Relaxed structures: Zn0.3125Cd0.6875Se/MgSe on InP(001)

Each layer is strained to the substrate's lattice, and an alloy is one quasirandom cell.

A superlattice of the two layers (Cd15Mg24Se48Zn9), relaxed in r2SCAN:
96
Lattice="8.3226 0 0 0 8.3226 0 0 0 36.2589" pbc="T T T"
Zn 4.192 0.027 0.674
Zn 8.291 0.023 0.682
Cd 4.196 4.147 0.667
Zn 8.287 4.139 0.685
Se 2.084 0.003 1.974
Se 6.239 0.096 2.104
Se 1.973 4.167 2.072
Se 6.347 4.065 2.203
Cd 2.073 2.055 3.635
Zn 6.266 2.056 3.634
Cd 2.064 6.277 3.636
Cd 6.256 6.27 3.677
Se 4.271 2.079 5.103
Se 8.222 2.064 5.131
Se 0.022 6.239 5.288
Se 4.136 6.24 5.259
Cd 0.016 0.045 6.822
Cd 4.136 0.051 6.812
Cd 0.019 4.098 6.829
Cd 4.139 4.105 6.819
Se 6.242 0.003 8.386
Se 6.239 4.157 8.411
Se 2.068 0.112 8.48
Se 2.08 4.032 8.507
Zn 2.055 2.054 9.993
Cd 6.272 2.067 10.009
Cd 2.054 6.246 9.991
Cd 6.272 6.255 9.996
Se 4.053 1.973 11.434
Se 0.11 2.082 11.535
Se 4.171 6.348 11.571
Se 8.314 6.235 11.667
Zn 0.006 0.037 12.957
Zn 4.166 0.043 12.956
Zn 0.005 4.119 12.971
Cd 4.172 4.114 12.971
Se 2.087 0.015 14.297
Se 6.248 0.132 14.339
Se 1.974 4.156 14.411
Se 6.359 4.036 14.452
Zn 6.272 2.053 15.921
Cd 2.063 6.284 15.945
Cd 6.266 6.278 15.872
Cd 2.07 2.049 15.979
Se 4.294 2.074 17.416
Se 8.202 2.054 17.464
Se 4.185 6.249 17.511
Se 8.304 6.258 17.559
Mg 4.192 0.022 18.969
Mg 8.298 0.018 19.013
Mg 4.191 4.14 18.955
Mg 8.298 4.136 18.974
Se 2.089 4.14 20.443
Se 2.095 0.02 20.461
Se 6.232 0.007 20.521
Se 6.238 4.155 20.502
Mg 2.085 2.085 21.987
Mg 6.239 2.086 22.013
Mg 2.085 6.238 21.95
Mg 6.24 6.238 22
Se 0.008 2.083 23.497
Se 4.155 2.083 23.503
Se 0.015 6.242 23.479
Se 4.148 6.242 23.485
Mg 0.004 4.167 24.995
Mg 4.157 4.167 24.997
Mg 0.004 8.32 24.996
Mg 4.157 8.32 24.998
Se 2.081 0.001 26.505
Se 6.241 0.001 26.499
Se 2.081 4.164 26.5
Se 6.241 4.164 26.494
Mg 2.083 2.086 28.005
Mg 6.236 2.086 28.005
Mg 2.083 6.241 28.004
Mg 6.236 6.241 28.004
Se 0 2.095 29.501
Se 4.158 2.088 29.518
Se 0 6.232 29.496
Se 4.158 6.239 29.513
Mg 4.152 -0.001 31.016
Mg 0.004 4.167 31.022
Mg 4.153 4.167 31.034
Mg 0.003 8.322 30.978
Se 6.245 4.17 32.526
Se 2.056 8.313 32.505
Se 6.26 8.319 32.479
Se 2.073 4.176 32.551
Mg 2.049 2.063 34.014
Mg 6.267 2.062 33.99
Mg 6.266 6.266 34.013
Mg 2.046 6.266 34.062
Se 4.17 1.968 35.434
Se 8.307 2.083 35.547
Se 4.182 6.362 35.48
Se 8.288 6.243 35.593
